Relaxed point defects in TiBe2O4 (R-3)

Each is one defect in a periodic cell, named by the atoms that it adds and removes. Nearby atoms may have rearranged, and its site needn't be the most stable one. Unless it was free, the lattice is the bulk crystal's, which may come from another functional.

One interstitial Ti atom (Be24O48Ti13, charge +3, atomic moments summing to 0.9 μB), loosely relaxed in r2SCAN:
85
Lattice="0 -7.4146 -5.7595 6.4212 -3.7073 5.7595 -6.4212 -3.7073 5.7595" pbc="T T T"
O 1.914 -8.32 -3.537
Ti 2.857 -9.498 -2.227
Be 2.312 -7.333 -2.165
Be -1.147 -5.116 -2.166
Be -1.522 -9.586 -2.135
O 0.099 -9.742 -1.989
O -2.063 -6.446 -2.033
O 1.895 -5.908 -2.034
O -1.996 -8.774 -0.836
O 1.911 -8.318 -0.846
O -0.202 -5.032 -0.837
Be -2.535 -7.25 -0.699
Be 1.405 -5.145 -0.693
Be 0.912 -9.67 -0.618
O -0.029 -2.439 0.456
O 4.411 -10.075 0.598
O -4.26 -9.799 0.616
Be -3.849 -11.421 0.744
Ti -1.682 -9.608 0.745
O 4.299 -7.448 0.689
O -2.008 -6.607 0.737
Ti -1.064 -5.04 0.745
O -2.295 -3.725 0.698
Be -1.656 -2.23 0.697
O -2.199 -11.351 0.775
O 0.179 -9.716 0.761
Be 5.342 -8.728 0.753
Ti 2.503 -7.604 0.803
O 1.779 -5.931 0.76
O 2.068 -11.163 2.082
Be 1.03 -9.911 2.119
Ti -4.905 -8.87 2.099
Ti 0.762 -2.595 2.09
O -1.807 -1.478 2.148
Ti 3.874 -10.923 2.166
O 6.115 -8.811 2.171
O -4.22 -7.209 2.172
Be -2.58 -7.148 2.153
Be 1.613 -5.188 2.18
O 2.397 -3.594 2.248
O -2.132 -8.777 2.343
O 2.011 -8.538 2.311
O 0.019 -4.656 2.288
O -2.002 -6.295 3.45
O -0.051 -10.187 3.45
O 2.061 -6.067 3.461
O 1.793 -13.369 3.597
Ti -0.82 -12.249 3.601
O -2.444 -11.347 3.588
Be -1.623 -9.624 3.596
Be 2.57 -7.693 3.628
O 4.211 -7.581 3.581
Ti 4.895 -5.921 3.604
Be -1.054 -4.92 3.645
Ti -3.891 -3.93 3.615
O -2.087 -3.678 3.627
O 2.255 -3.36 4.938
Ti 1.033 -9.834 5.012
O -1.813 -8.925 5.006
O 1.999 -8.281 5.02
Ti -2.538 -7.224 4.959
Be -5.34 -6.089 4.999
Ti 1.631 -5.191 5.021
O -0.193 -5.035 5.024
Be 1.632 -12.658 5.052
O 2.265 -11.145 5.063
O -4.348 -7.394 5.099
Be 4.07 -3.552 5.121
O -0.015 -12.371 5.24
O 4.219 -5.096 5.16
O -4.348 -4.795 5.181
Be -1.443 -9.666 6.44
Be 2.507 -7.606 6.449
Be -1.078 -5.118 6.428
O -1.937 -6.51 6.519
O 0.167 -9.822 6.596
O 1.963 -6.066 6.551
O -0.116 -5.113 7.738
O -1.936 -8.866 7.753
O 2.024 -8.365 7.789
Be -2.304 -7.375 7.786
Be 1.128 -9.69 7.915
Be 1.49 -5.271 7.882
O 0.29 -9.69 9.335
O -1.831 -6.624 9.341

O in place of one Be atom (Be23O49Ti12, charge +2), loosely relaxed in r2SCAN:
84
Lattice="0 -7.4146 -5.7595 6.4212 -3.7073 5.7595 -6.4212 -3.7073 5.7595" pbc="T T T"
O 1.994 -8.566 -3.799
Be -1.463 -9.46 -2.167
Be -1.121 -5.097 -2.21
O -2.096 -6.372 -2.077
O 1.898 -6.14 -2.08
O 0.163 -9.697 -2.047
Be 2.632 -7.507 -2.024
O -1.922 -8.656 -0.879
O 2.126 -8.441 -0.873
O -0.177 -5.077 -0.865
Be -2.565 -7.185 -0.753
Be 1.102 -9.695 -0.712
Be 1.426 -5.363 -0.729
Be 0.956 -2.71 -0.712
O -0.02 -2.598 0.54
O 4.226 -9.941 0.552
O -4.164 -9.463 0.573
O -1.878 -11.214 0.688
O 0.268 -9.569 0.717
Ti -1.61 -9.445 0.738
Be 5.346 -8.688 0.711
Ti 2.621 -7.748 0.747
O 4.389 -7.351 0.707
O -2.086 -6.532 0.732
O 1.757 -6.108 0.71
Ti -1.092 -5.019 0.704
O -2.281 -3.672 0.715
Be -1.662 -2.157 0.721
O 2.007 -11.179 2.123
Ti 3.794 -10.839 2.12
Be 1.061 -9.838 2.137
Ti -4.87 -8.888 2.142
O 6.135 -8.842 2.122
Be 1.657 -5.368 2.123
O 2.302 -3.86 2.126
O -1.817 -1.378 2.13
O -4.258 -7.185 2.225
Be -2.639 -7.093 2.179
Ti 0.787 -2.925 2.162
O 2.195 -8.603 2.321
O -0.043 -4.778 2.311
O -2.079 -8.64 2.363
O 0.07 -9.878 3.431
O 2.085 -6.152 3.431
O -2.254 -11.07 3.524
O -2.184 -6.187 3.497
O 1.836 -13.421 3.63
Ti -1.07 -12.467 3.608
Be -1.534 -9.577 3.584
Be 2.673 -7.688 3.614
O 4.316 -7.501 3.599
Ti 4.924 -5.802 3.634
O -2.056 -3.601 3.623
O 4.306 -2.852 3.593
O -6.046 -5.873 3.679
Be -1.11 -4.956 3.664
Ti -3.82 -3.923 3.675
Be 1.578 -12.537 5.007
O 2.242 -11.06 4.96
Ti 1.033 -9.715 5.009
O -1.724 -8.837 5.043
O 2.079 -8.219 5.044
O -4.356 -7.544 5.048
Ti -2.551 -7.219 5.011
Ti 1.563 -5.314 5.014
O -0.27 -5.216 5.016
O 2.088 -3.579 5
Be 3.727 -3.418 5.011
O -0.071 -12.377 5.156
O 4.278 -5.002 5.176
O -4.328 -4.926 5.431
Be -1.391 -9.575 6.497
Be 2.541 -7.559 6.484
Be -1.061 -5.174 6.468
O 0.217 -9.723 6.641
O -2.114 -6.414 6.577
O 1.941 -6.073 6.608
O -4.004 -4.268 6.611
O -1.871 -8.733 7.802
O -0.162 -5.188 7.812
O 2.114 -8.33 7.859
Be -2.524 -7.254 7.92
Be 1.442 -5.271 7.914
Be 1.154 -9.649 7.957

O in place of one Be atom (Be23O49Ti12, charge -2), loosely relaxed in r2SCAN:
84
Lattice="0 -7.4146 -5.7595 6.4212 -3.7073 5.7595 -6.4212 -3.7073 5.7595" pbc="T T T"
O -0.265 -5.183 -3.628
O 1.655 -7.841 -3.367
Be -1.381 -9.582 -2.188
Be -1.102 -5.115 -2.2
O -2.079 -6.409 -2.084
O 0.216 -9.747 -2.039
Be 2.533 -7.443 -2.04
O 1.977 -5.988 -1.926
O -1.942 -8.723 -0.949
O 2.146 -8.408 -0.818
Be -2.571 -7.26 -0.778
O -0.206 -5.124 -0.828
Be 1.112 -9.674 -0.709
Be 1.417 -5.266 -0.666
O -4.233 -9.569 0.522
O 0.073 -2.408 0.528
O -1.828 -11.198 0.602
O 4.262 -9.965 0.569
Ti -1.601 -9.518 0.69
O 0.314 -9.486 0.721
Be 5.355 -8.683 0.727
O 4.382 -7.349 0.73
O -2.117 -6.616 0.693
Ti -1.105 -5.085 0.738
O -2.245 -3.667 0.709
Be -1.548 -2.172 0.71
Ti 2.595 -7.685 0.774
O 1.775 -6.059 0.752
O 2.014 -11.154 2.127
Ti 3.815 -10.878 2.121
Be 1.05 -9.8 2.12
Ti -4.815 -9.052 2.115
Be -2.673 -7.185 2.145
Ti 1.101 -2.325 2.082
O -1.79 -1.399 2.122
O -4.3 -7.273 2.184
Be 1.567 -5.254 2.151
O 2.231 -3.801 2.162
O -2.159 -8.735 2.32
O -0.067 -5.021 2.269
O 2.176 -8.575 2.351
O 0.047 -9.818 3.435
O -2.085 -6.313 3.405
O 2.16 -6.106 3.444
O -1.962 -3.683 3.546
O 1.787 -13.387 3.618
Ti -1.113 -12.448 3.588
O -2.273 -11.058 3.596
Be -1.61 -9.545 3.598
Be 2.671 -7.681 3.621
O 4.293 -7.558 3.597
Ti 4.834 -5.823 3.59
Be -1.053 -5.025 3.586
Ti -3.772 -3.924 3.633
O 4.327 -2.886 3.601
O 2.225 -11.067 4.939
O -4.184 -5.087 4.86
Be 1.563 -12.586 5.008
Ti 1.036 -9.719 4.992
O -1.83 -8.763 5.026
O 2.07 -8.194 5.043
Ti -2.672 -7.086 4.989
Be -5.351 -6.166 4.959
O -0.224 -5.269 4.988
Ti 1.594 -5.302 5.024
Be 3.757 -3.434 5.024
O -0.115 -12.346 5.143
O -4.437 -7.499 5.115
O 2.126 -3.566 5.064
O 4.282 -5.017 5.183
Be -1.449 -9.526 6.441
Be -1.074 -5.141 6.437
Be 2.555 -7.567 6.507
O 0.17 -9.711 6.578
O -2.047 -6.448 6.567
O 1.959 -6.065 6.636
O -3.813 -5.029 7.476
O -1.937 -8.734 7.768
O 2.079 -8.388 7.802
O -0.171 -5.144 7.805
Be 1.136 -9.708 7.923
Be -2.6 -7.246 7.894
Be 1.432 -5.264 7.956
O 0.211 -9.715 9.317

O in place of one Be atom (Be23O49Ti12, charge -4), loosely relaxed in r2SCAN:
84
Lattice="0 -7.4146 -5.7595 6.4212 -3.7073 5.7595 -6.4212 -3.7073 5.7595" pbc="T T T"
O -1.718 -8.797 -3.596
O 2.02 -8.434 -3.44
Be 2.609 -7.665 -2.171
Be -1.113 -4.889 -2.173
Be -1.527 -9.663 -2.118
O 1.934 -6.213 -2.053
O 0.125 -9.831 -1.967
O -2.076 -6.326 -2.047
O -1.928 -8.693 -0.87
O 2.162 -8.454 -0.803
O -0.158 -5.151 -0.848
Be 1.121 -9.699 -0.691
Be -2.508 -7.204 -0.724
Be 1.437 -5.45 -0.725
O 0.076 -2.532 0.482
O 4.244 -9.907 0.591
O -4.356 -9.657 0.553
O -1.861 -11.165 0.748
Ti -1.49 -9.506 0.741
Be 5.36 -8.624 0.746
O -1.99 -6.57 0.728
Ti -1.036 -4.988 0.732
Be -1.558 -2.161 0.707
O 0.398 -9.475 0.778
Ti 2.635 -7.719 0.79
O 4.395 -7.293 0.751
O 1.714 -6.138 0.775
O -2.245 -3.644 0.795
O 2.095 -11.098 2.147
Ti -4.851 -9.032 2.116
O 6.132 -8.86 2.137
O -4.142 -7.329 2.09
O 2.232 -3.809 2.123
Ti 3.897 -10.843 2.168
Be 1.15 -9.746 2.187
Be -2.539 -7.191 2.16
Be 1.531 -5.264 2.167
Ti 1.019 -2.412 2.155
O -2.05 -8.755 2.348
O -0.099 -4.884 2.313
O 2.28 -8.527 2.407
O -1.988 -6.362 3.425
O 0.137 -9.758 3.473
O -5.984 -6.461 3.522
O 2.007 -6.1 3.468
O -2.167 -11.118 3.642
Be -1.194 -4.936 3.631
O 4.173 -2.847 3.639
O 1.932 -13.213 3.651
Ti -1.053 -12.574 3.66
Be -1.534 -9.562 3.669
Be 2.84 -7.526 3.674
O 4.394 -7.32 3.695
Ti 5.354 -5.389 3.722
O -2.217 -3.693 3.657
Ti -4.213 -3.967 3.79
Be 1.6 -12.521 5.041
O 2.283 -11.009 5.038
Ti 1.109 -9.64 5.034
Ti -2.655 -7.011 5.036
Be -5.247 -6.424 4.959
O -4.025 -5.365 4.971
O -1.751 -8.737 5.076
O 2.142 -8.131 5.102
O -4.323 -7.741 5.091
Ti 1.525 -5.332 5.069
O -0.293 -5.206 5.052
O 2.083 -3.601 5.093
Be 3.707 -3.449 5.077
O -0.078 -12.292 5.197
O 4.28 -4.967 5.263
Be -1.399 -9.479 6.516
Be -1.091 -5.103 6.526
O 0.233 -9.722 6.612
Be 2.582 -7.544 6.606
O -2.059 -6.393 6.66
O 1.942 -6.062 6.693
O -1.823 -8.669 7.849
Be 1.248 -9.825 7.927
O 2.098 -8.431 7.862
Be -2.6 -7.255 7.931
O -0.126 -5.113 7.862
Be 1.494 -5.2 7.999
O 0.2 -7.731 9.763

O in place of one Be atom (Be23O49Ti12, charge +1, atomic moments summing to 0.9 μB), loosely relaxed in r2SCAN:
84
Lattice="0 -7.4146 -5.7595 6.4212 -3.7073 5.7595 -6.4212 -3.7073 5.7595" pbc="T T T"
O 1.836 -8.564 -3.803
Be -1.12 -5.1 -2.212
Be -1.478 -9.48 -2.139
O -2.083 -6.386 -2.066
O 1.893 -6.143 -2.073
O 0.151 -9.726 -2.006
Be 2.658 -7.477 -2.025
O -1.942 -8.67 -0.868
O 2.191 -8.449 -0.914
O -0.172 -5.096 -0.877
Be 1.16 -9.68 -0.718
Be -2.571 -7.204 -0.744
Be 1.428 -5.37 -0.736
Be 0.955 -2.71 -0.711
O -0.048 -2.684 0.539
O 4.231 -9.947 0.55
O -4.349 -9.539 0.579
O -1.745 -11.11 0.651
Ti -1.444 -9.413 0.74
O 0.443 -9.413 0.726
Be 5.322 -8.673 0.712
O 4.34 -7.347 0.715
O -2.065 -6.534 0.729
O 1.743 -6.129 0.713
Ti -1.083 -5.008 0.689
O -2.308 -3.683 0.737
Be -1.662 -2.181 0.726
Ti 2.58 -7.781 0.753
O 2.039 -11.173 2.126
Ti 3.822 -10.845 2.125
Be 1.125 -9.807 2.148
Ti -4.888 -8.899 2.133
O 6.105 -8.826 2.122
Be 1.666 -5.37 2.119
O 2.293 -3.85 2.11
O -1.796 -1.395 2.137
O -4.255 -7.189 2.194
Be -2.645 -7.115 2.168
Ti 0.765 -2.93 2.18
O -2.085 -8.647 2.343
O -0.047 -4.808 2.311
O 2.264 -8.61 2.378
O 0.083 -9.844 3.407
O 2.121 -6.142 3.427
O -2.241 -11.057 3.491
O -2.168 -6.213 3.495
O 1.825 -13.392 3.637
Ti -1.081 -12.464 3.588
Be -1.534 -9.562 3.554
Be 2.694 -7.683 3.64
O 4.325 -7.502 3.642
Ti 4.908 -5.794 3.624
O -2.071 -3.621 3.625
O 4.316 -2.87 3.584
O -6.081 -5.924 3.664
Be -1.114 -4.973 3.663
Ti -3.847 -3.902 3.708
Be 1.547 -12.526 5.035
O 2.232 -11.048 4.978
Ti 1.022 -9.712 5.008
O -1.723 -8.838 5.034
O -4.354 -7.554 5.046
Ti -2.55 -7.213 5.016
Ti 1.578 -5.323 5.013
O -0.248 -5.244 4.997
O 2.11 -3.589 4.996
Be 3.742 -3.422 5.011
O -0.112 -12.32 5.144
O 2.055 -8.199 5.065
O 4.289 -5.009 5.188
O -4.464 -4.928 5.375
Be -1.408 -9.579 6.489
Be 2.52 -7.559 6.516
Be -1.048 -5.098 6.451
O 0.198 -9.727 6.639
O -2.115 -6.375 6.564
O 1.955 -6.062 6.626
O -3.999 -4.392 6.614
O -1.886 -8.724 7.785
O -0.147 -5.18 7.809
O 2.073 -8.32 7.89
Be -2.525 -7.239 7.899
Be 1.45 -5.255 7.924
Be 1.151 -9.673 7.953

O in place of one Be atom (Be23O49Ti12, charge -1, atomic moments summing to 0.9 μB), loosely relaxed in r2SCAN:
84
Lattice="0 -7.4146 -5.7595 6.4212 -3.7073 5.7595 -6.4212 -3.7073 5.7595" pbc="T T T"
O 1.662 -8.14 -3.373
Be -1.422 -9.567 -2.163
Be -1.123 -5.105 -2.199
O -2.08 -6.411 -2.076
O 0.18 -9.798 -2.012
Be 2.57 -7.449 -2.025
O 1.918 -6.049 -1.993
O -1.944 -8.72 -0.91
O 2.135 -8.412 -0.842
Be -2.558 -7.248 -0.756
O -0.203 -5.099 -0.847
Be 1.13 -9.697 -0.708
Be 1.413 -5.296 -0.698
O 0.036 -2.49 0.503
O -1.844 -11.178 0.639
O 4.261 -9.957 0.564
O -4.364 -9.611 0.587
Ti -1.525 -9.5 0.709
O 0.363 -9.501 0.728
Be 5.33 -8.664 0.729
O 4.346 -7.335 0.721
O -2.065 -6.574 0.698
O 1.743 -6.073 0.745
Ti -1.084 -5.034 0.727
O -2.268 -3.664 0.708
Be -1.59 -2.168 0.702
Ti 2.57 -7.707 0.778
O 2.041 -11.158 2.142
Ti 3.834 -10.874 2.119
Be 1.082 -9.814 2.137
Ti -4.866 -8.931 2.132
O 6.119 -8.838 2.136
Be -2.626 -7.148 2.137
Be 1.595 -5.274 2.148
Ti 0.966 -2.588 2.09
O -1.767 -1.4 2.126
O -4.252 -7.205 2.168
O 2.303 -3.815 2.165
O -2.138 -8.71 2.311
O -0.023 -4.816 2.27
O 2.185 -8.579 2.363
O 0.049 -9.847 3.425
O -2.037 -6.286 3.407
O 2.124 -6.114 3.437
O -2.284 -11.062 3.543
O 1.771 -13.372 3.643
Ti -1.08 -12.432 3.589
Be -1.596 -9.548 3.578
Be 2.656 -7.678 3.634
O 4.276 -7.55 3.614
Ti 4.863 -5.836 3.598
Be -1.049 -4.966 3.602
O -2.007 -3.662 3.568
Ti -3.813 -3.903 3.669
Be -5.336 -6.215 4.947
O -4.212 -5.081 4.928
Be 1.543 -12.581 5.041
O 2.24 -11.078 4.988
Ti 1.04 -9.735 4.993
O -1.813 -8.776 5.014
Ti -2.623 -7.1 4.974
Ti 1.593 -5.293 5.027
O -0.22 -5.219 4.993
O 2.146 -3.566 5.039
Be 3.771 -3.42 5.013
O 2.052 -8.201 5.054
O -4.398 -7.536 5.074
O -0.124 -12.304 5.159
O 4.298 -5.006 5.172
Be -1.441 -9.534 6.44
Be -1.062 -5.113 6.436
Be 2.536 -7.559 6.515
O 0.174 -9.717 6.583
O -2.026 -6.442 6.556
O 1.963 -6.051 6.636
O -3.96 -5.059 7.256
O -1.907 -8.738 7.771
O 2.059 -8.347 7.832
O -0.156 -5.128 7.799
Be 1.141 -9.676 7.918
Be -2.517 -7.251 7.889
Be 1.444 -5.257 7.959
O 0.243 -9.731 9.32
O -2.081 -6.56 9.346

O in place of one Be atom (Be23O49Ti12, charge -3, atomic moments summing to 0.8 μB), loosely relaxed in r2SCAN:
84
Lattice="0 -7.4146 -5.7595 6.4212 -3.7073 5.7595 -6.4212 -3.7073 5.7595" pbc="T T T"
O -1.724 -8.803 -3.589
O 2.034 -8.387 -3.43
Be 2.582 -7.626 -2.151
Be -1.11 -4.964 -2.172
Be -1.473 -9.628 -2.12
O 0.146 -9.801 -1.962
O -2.078 -6.334 -2.039
O 1.918 -6.18 -2.028
O -1.941 -8.705 -0.879
O 2.163 -8.445 -0.794
O -0.171 -5.123 -0.836
Be 1.124 -9.694 -0.676
Be -2.528 -7.221 -0.723
Be 1.434 -5.4 -0.716
O 0.093 -2.478 0.51
O 4.259 -9.94 0.606
O -4.358 -9.654 0.559
O -1.857 -11.178 0.728
Ti -1.507 -9.498 0.74
Be 5.356 -8.644 0.75
O 4.399 -7.309 0.743
O -2.024 -6.579 0.726
Be -1.532 -2.163 0.727
O 0.379 -9.489 0.782
Ti 2.625 -7.7 0.789
O 1.736 -6.102 0.771
Ti -1.042 -5.023 0.75
O -2.22 -3.647 0.779
Ti -4.845 -9.023 2.132
O 6.141 -8.837 2.149
O -4.179 -7.305 2.117
O -4.267 -4.719 2.096
O 2.245 -3.776 2.143
O 2.079 -11.124 2.167
Ti 3.879 -10.856 2.168
Be 1.133 -9.761 2.183
Be -2.567 -7.186 2.165
Be 1.554 -5.239 2.168
Ti 1.036 -2.381 2.165
O -2.088 -8.747 2.346
O -0.08 -4.909 2.315
O 2.27 -8.537 2.4
O -2 -6.353 3.43
O 0.116 -9.767 3.475
O -6 -6.314 3.549
O 2.052 -6.092 3.464
Ti -1.084 -12.501 3.64
O -2.202 -11.073 3.638
Be -1.12 -4.976 3.629
O -2.141 -3.694 3.644
O 4.258 -2.868 3.647
O 1.884 -13.293 3.657
Be -1.558 -9.534 3.663
Be 2.795 -7.562 3.66
O 4.391 -7.355 3.666
Ti 5.143 -5.554 3.69
Ti -4.012 -3.971 3.769
Be 1.577 -12.554 5.043
O 2.261 -11.039 5.024
Ti 1.106 -9.652 5.025
Ti -2.65 -7.015 5.046
Be -5.249 -6.333 5.009
O -3.991 -5.319 4.993
O -0.255 -5.216 5.046
O -1.777 -8.729 5.069
O 2.158 -8.149 5.089
O -4.348 -7.677 5.091
Ti 1.57 -5.315 5.065
O 2.105 -3.581 5.093
Be 3.726 -3.441 5.08
O -0.098 -12.325 5.183
O 4.237 -5.004 5.259
Be -1.414 -9.49 6.483
Be -1.074 -5.11 6.509
O 0.226 -9.692 6.609
Be 2.604 -7.546 6.585
O -2.042 -6.403 6.657
O 1.952 -6.071 6.688
O -1.895 -8.711 7.824
Be 1.245 -9.772 7.913
Be -2.59 -7.242 7.928
O -0.128 -5.105 7.856
Be 1.48 -5.232 7.997
O 0.188 -7.927 9.728

O in place of one Ti atom (Be24O49Ti11, charge +2, atomic moments summing to 3.4 μB), relaxed in r2SCAN:
84
Lattice="0 -7.4146 -5.7595 6.4212 -3.7073 5.7595 -6.4212 -3.7073 5.7595" pbc="T T T"
O -1.793 -8.77 -3.599
O -0.319 -5.236 -3.639
Be -1.418 -9.517 -2.167
Be 2.598 -7.434 -2.179
Be -1.148 -5.137 -2.201
O 0.228 -9.673 -1.996
O -2.162 -6.399 -2.041
Be 1.391 -5.199 -0.904
O -0.193 -5.129 -0.873
O -1.905 -8.733 -0.833
Be -2.57 -7.266 -0.719
Be 1.042 -9.811 -0.611
O 1.91 -8.127 -0.643
O 4.274 -10.011 0.531
O -4.257 -9.856 0.54
O 1.737 -7.474 0.531
O 1.914 -6.104 0.517
O 0.102 -2.382 0.61
Be 5.398 -8.905 0.682
O -2.116 -6.576 0.715
Ti -1.097 -5.058 0.715
O -2.222 -3.642 0.72
Be -1.552 -2.136 0.745
Be -3.709 -11.423 0.752
O -2.094 -11.26 0.793
O 0.284 -9.697 0.786
Ti -1.551 -9.53 0.764
Ti -4.904 -8.982 2.026
Ti 3.776 -10.845 2.113
O -4.298 -7.287 2.131
Be -2.656 -7.14 2.147
O 2.219 -3.808 2.126
O -4.254 -11.974 2.234
O 2.013 -11.277 2.15
Be 1.063 -9.969 2.171
Be 1.548 -5.263 2.212
Ti 1.101 -2.351 2.166
O -2.086 -8.711 2.336
O -0.059 -5.047 2.251
O 2.288 -8.858 2.493
O -2.207 -6.202 3.432
O 2.064 -6.173 3.417
O 0.058 -9.943 3.492
O 4.328 -7.527 3.516
Ti -1.079 -12.482 3.629
O -4.5 -9.733 3.622
Be 2.703 -7.69 3.582
O -6.094 -5.913 3.622
Ti 4.92 -5.812 3.608
Be -1.06 -4.994 3.591
Ti -3.742 -4.035 3.606
O -1.969 -3.636 3.59
O 4.281 -2.846 3.591
Be -1.556 -9.535 3.659
O -2.259 -11.045 3.817
Be 1.613 -12.746 4.973
O 2.227 -11.213 5.024
Ti 1.123 -9.788 4.987
O -1.782 -8.701 5.032
O 2.145 -8.281 5.027
O -4.416 -7.476 5.049
Ti -2.642 -7.064 5.016
Ti 1.551 -5.308 5.01
O -0.278 -5.188 5.027
O 2.123 -3.551 5.036
Be 3.756 -3.451 5.015
Be -5.324 -6.102 5.06
O -0.039 -12.543 5.153
O 4.294 -5.03 5.161
O -4.162 -4.913 5.208
O -1.695 -11.03 6.377
Be -1.408 -9.338 6.443
Be 2.592 -7.592 6.466
Be -1.107 -5.131 6.488
O 0.162 -9.721 6.596
O -2.114 -6.401 6.612
O 1.911 -6.128 6.574
O -1.93 -8.718 7.786
O 2.113 -8.436 7.767
O -0.18 -5.164 7.828
Be -2.592 -7.24 7.918
Be 1.441 -5.367 7.93
Be 1.153 -9.713 7.956
O 1.857 -6.107 9.343

O in place of one Ti atom (Be24O49Ti11, charge -2), loosely relaxed in r2SCAN:
84
Lattice="0 -7.4146 -5.7595 6.4212 -3.7073 5.7595 -6.4212 -3.7073 5.7595" pbc="T T T"
O -1.853 -8.727 -3.55
O 2.107 -8.309 -3.557
Be 2.592 -7.522 -2.155
Be -1.184 -5.068 -2.224
Be -1.424 -9.429 -2.134
O -1.961 -6.448 -1.971
O 1.855 -6.086 -2.03
O 0.244 -9.546 -1.922
O -0.245 -4.808 -1.02
O 2.404 -8.399 -0.787
O -1.893 -8.71 -0.747
Be -2.488 -7.21 -0.669
Be 1.283 -5.219 -0.723
Be 1.235 -9.654 -0.592
O 2.898 -7.587 0.347
O 4.372 -7.479 0.43
O 4.286 -10.108 0.581
O -4.354 -9.835 0.611
O 0.114 -2.358 0.618
Be 5.284 -8.852 0.664
O -2.008 -6.505 0.745
O 1.061 -5.77 0.727
Ti -0.818 -5.068 0.729
Be -3.764 -11.404 0.78
O -2.122 -11.24 0.763
O 0.368 -9.622 0.778
Ti -1.459 -9.536 0.788
O -2.131 -3.673 0.791
Be -1.579 -2.147 0.81
O 1.936 -11.352 2.092
Ti -4.942 -8.984 2.143
O 6.076 -8.85 2.077
O -4.275 -7.285 2.124
Be -2.628 -7.085 2.127
Be 1.411 -5.236 2.145
Ti 3.639 -10.704 2.225
Be 1.125 -9.936 2.195
O 2.264 -3.789 2.165
Ti 1.051 -2.431 2.218
O -2.046 -8.653 2.313
O -0.099 -4.63 2.493
O 2.327 -9.07 2.673
O 4.239 -7.504 3.439
O 1.937 -6.201 3.403
O -2.244 -11.032 3.498
O 0.034 -9.933 3.467
Be 2.641 -7.779 3.51
O -2.189 -6.166 3.454
Ti -1.129 -12.474 3.623
Be -1.559 -9.571 3.598
Ti 4.907 -5.848 3.583
Ti -3.795 -4.008 3.622
O 4.334 -2.925 3.601
Be -1.105 -4.854 3.676
O -2.052 -3.541 3.723
Ti 1.182 -9.749 4.913
Be 1.564 -12.703 5.017
O 2.283 -11.199 5.008
O -1.818 -8.784 4.996
O -4.383 -7.442 5.011
Ti -2.619 -7.134 4.997
Be -5.334 -6.096 5.048
Ti 1.518 -5.342 4.998
O 2.123 -3.604 5.02
Be 3.762 -3.513 5.045
O -0.082 -12.497 5.142
O 2.183 -8.237 5.073
O -0.322 -5.178 5.089
O 4.293 -5.085 5.158
O -4.226 -4.854 5.21
Be -1.452 -9.594 6.372
O 0.184 -9.778 6.489
Be 2.696 -7.601 6.477
Be -1.157 -5.135 6.499
O -2.129 -6.432 6.598
O 1.913 -6.165 6.569
O -1.927 -8.798 7.725
O 2.137 -8.433 7.775
O -0.224 -5.214 7.823
Be 1.139 -9.703 7.854
Be -2.574 -7.299 7.905
Be 1.404 -5.399 7.905
O 0.329 -9.598 9.334
O 1.786 -6.099 9.37

O in place of one Ti atom (Be24O49Ti11, charge -4), loosely relaxed in r2SCAN:
84
Lattice="0 -7.4146 -5.7595 6.4212 -3.7073 5.7595 -6.4212 -3.7073 5.7595" pbc="T T T"
O -0.246 -5.325 -3.656
O -1.928 -8.759 -3.544
Be -1.544 -9.589 -2.177
Be -1.141 -5.07 -2.224
Be 2.535 -7.548 -2.088
O -1.969 -6.428 -1.992
O 1.921 -6.059 -1.887
O 2.024 -8.879 -1.54
O -0.249 -4.795 -1.003
Be 1.144 -9.899 -0.767
O -1.923 -8.728 -0.832
Be -2.503 -7.219 -0.7
Be 1.285 -5.166 -0.703
O -4.193 -9.672 0.457
O 4.222 -10.064 0.59
Be -3.743 -11.235 0.67
O -2.075 -11.222 0.721
O 0.361 -9.631 0.702
Ti -1.466 -9.505 0.737
Be 5.321 -8.81 0.719
O 4.611 -7.374 0.725
O 1.061 -5.704 0.729
O -2.02 -6.607 0.757
Ti -0.836 -5.13 0.762
O -2.087 -3.687 0.798
O 0.185 -2.27 0.788
Be -1.473 -2.17 0.831
O 3.161 -7.326 0.993
O -4.229 -4.787 2.014
O -4.434 -11.521 2.056
O 1.92 -11.266 2.109
O -4.32 -7.402 2.129
Ti 3.66 -10.761 2.212
Be 1.085 -9.881 2.16
Ti -4.852 -9.185 2.16
Be -2.683 -7.184 2.153
Be 1.377 -5.157 2.152
O 2.211 -3.665 2.216
O -2.11 -8.757 2.317
O -0.209 -4.93 2.522
Ti 1.222 -2.135 2.47
Be 2.863 -7.534 2.579
O 2.206 -8.981 2.805
O 2.068 -6.151 3.233
O 4.33 -7.493 3.348
O -0.007 -9.907 3.437
O -2.251 -6.306 3.487
O 1.739 -13.432 3.607
O -2.275 -11.101 3.643
Be -1.582 -9.626 3.635
O -6.039 -5.844 3.611
Ti 4.966 -5.827 3.585
Ti -3.963 -3.992 3.622
Ti -1.131 -12.507 3.674
Be -1.191 -5.001 3.697
O -2.2 -3.679 3.712
O 4.344 -2.964 3.657
O -0.013 -2.539 3.749
Ti 1.301 -9.493 4.73
O 2.289 -11.049 4.943
Be 1.582 -12.553 5
O -1.807 -8.803 5.029
Ti 1.519 -5.672 4.972
O 2.073 -3.892 5.044
O -4.392 -7.396 5.082
Ti -2.618 -7.176 5.07
O -0.342 -5.38 5.098
Be 3.702 -3.587 5.068
O -0.08 -12.499 5.179
O 1.989 -7.895 5.179
Be -5.329 -6.051 5.191
O 4.404 -5.102 5.19
O -4.257 -4.799 5.247
O 0.313 -9.679 6.41
Be -1.298 -9.571 6.422
Be -1.156 -5.156 6.515
Be 2.717 -7.532 6.558
O -2.188 -6.387 6.662
O 1.987 -6.105 6.714
Be 1.19 -9.76 7.776
O -1.839 -8.712 7.761
O -0.244 -5.182 7.842
Be 1.385 -5.31 7.918
Be -2.596 -7.286 7.957
